SrPbHf2O6 (Pmma)

This crystal was modelled from SrPbHf2O6 (Imm2; itself a constructed crystal) by rearranging the Sr and Pb atoms into a pattern of space group Pmma.

How was it computed?
We optimised the atoms and lattice with plane-wave r2SCAN in VASP, keeping the symmetry. We then ran the hybrid HSE06 (VASP) on the result. For comparison we relaxed it with PBEsol (VASP).

Computing times, on virtual CPUs of a shared AMD EPYC server
Method | k-points | One run
r2SCAN (VASP) | 4×4×3 | 2.6 min on 8 CPUs
PBEsol (VASP) | 4×4×3 | 2.5 min on 4 CPUs
TPSS (VASP) | 4×4×3 | 9.3 min on 4 CPUs
OFR2 (VASP) | 4×4×3 | 4.3 min on 4 CPUs
PBE0 (VASP) | 2×2×2 | 9.9 min on 16 CPUs
HSE06 (VASP) | 2×2×2 | 10 min on 16 CPUs
HSE06+BSE (VASP) | 4×4×3 | 26 min on 16 CPUs
One run is the wall time to compute the 20-atom cell from scratch, at fixed geometry with those k-points, plus any analysis of its bands, orbitals and charges, which differs between methods. The time of a method with +BSE in its name includes its semilocal bands and screening, but not the run whose gap it borrows.

Spin-orbit coupling is left out of the properties listed below, though the crystal holds Pb. Optical values are for the mean permittivity over polarisations, from direct transitions, broadened by 0.1 eV or more, and lack excitons, local fields and phonons. They have a k-mesh of their own (6×6×6), which can leave them a few per cent off. For HSE06 they come from the transitions of r2SCAN, all moved by the difference between the direct gaps, which can jump by a few tenths of an eV where that gap changes its k-point or its bands. The onset of absorption is not the band gap. In tests on known crystals, it was typically 23% too low in PBEsol and 8% too low in r2SCAN, but 9% too high with the hybrid HSE06. In tests on transparent crystals, the index at 589 nm was typically 11% too high in PBEsol and 6% too high in r2SCAN, and 3 or 4% off with the hybrid HSE06.

What does the calculation predict?
Property | r2SCAN | HSE06 | PBEsol
Band gap (eV) | 3.90 | 4.57 | 3.32
Formation energy (eV/atom) | −3.301 | n/a | −3.086
Volume per atom (Å³) | 13.70 | n/a | 13.55
Onset of strong absorption (10 per μm), in eV | 4.49 | 5.09 | 4.10
Reflectance at 589 nm (%) | 15.0 | 13.8 | 17.7
Refractive index at 589 nm | 2.27 | 2.18 | 2.45

In r2SCAN the gap is indirect; the valence edge is mainly O p and Pb s. Excitons were added by the Bethe-Salpeter equation (HSE06+BSE, in VASP), on PBEsol bands moved rigidly to the gap of HSE06. The equation's k-mesh and limited bands can put its refractive index 5% off, or 10% near the absorption edge. HSE06's gap is often 1 to 3 eV too narrow in a wide-gap crystal, and about 1 eV in a thin film, which puts the excitons too low by as much, and an index up to 15% too high. In HSE06+BSE, the mean refractive index at 589 nm is 2.39.

What is known of its stability?
At 0 K, the machine-learned potential MACE-MPA-0 finds it unstable, with imaginary vibration at the zone centre (down to 39i cm⁻¹).

Where are the atoms?
data_SrPbHf2O6
_symmetry_space_group_name_H-M 'Pmma'
_symmetry_Int_Tables_number 51
_cell_length_a 8.134
_cell_length_b 5.791
_cell_length_c 5.816
_cell_angle_alpha 90
_cell_angle_beta 90
_cell_angle_gamma 90
loop_
_atom_site_label
_atom_site_fract_x
_atom_site_fract_y
_atom_site_fract_z
O1 0.25 0 0.5712
O2 0.75 0.5 0.0672
O3 0.0389 0.2467 0.2466
Sr1 0.25 0 0.0049
Pb1 0.25 0.5 0.4824
Hf1 0 0 0.5
Hf2 0 0.5 0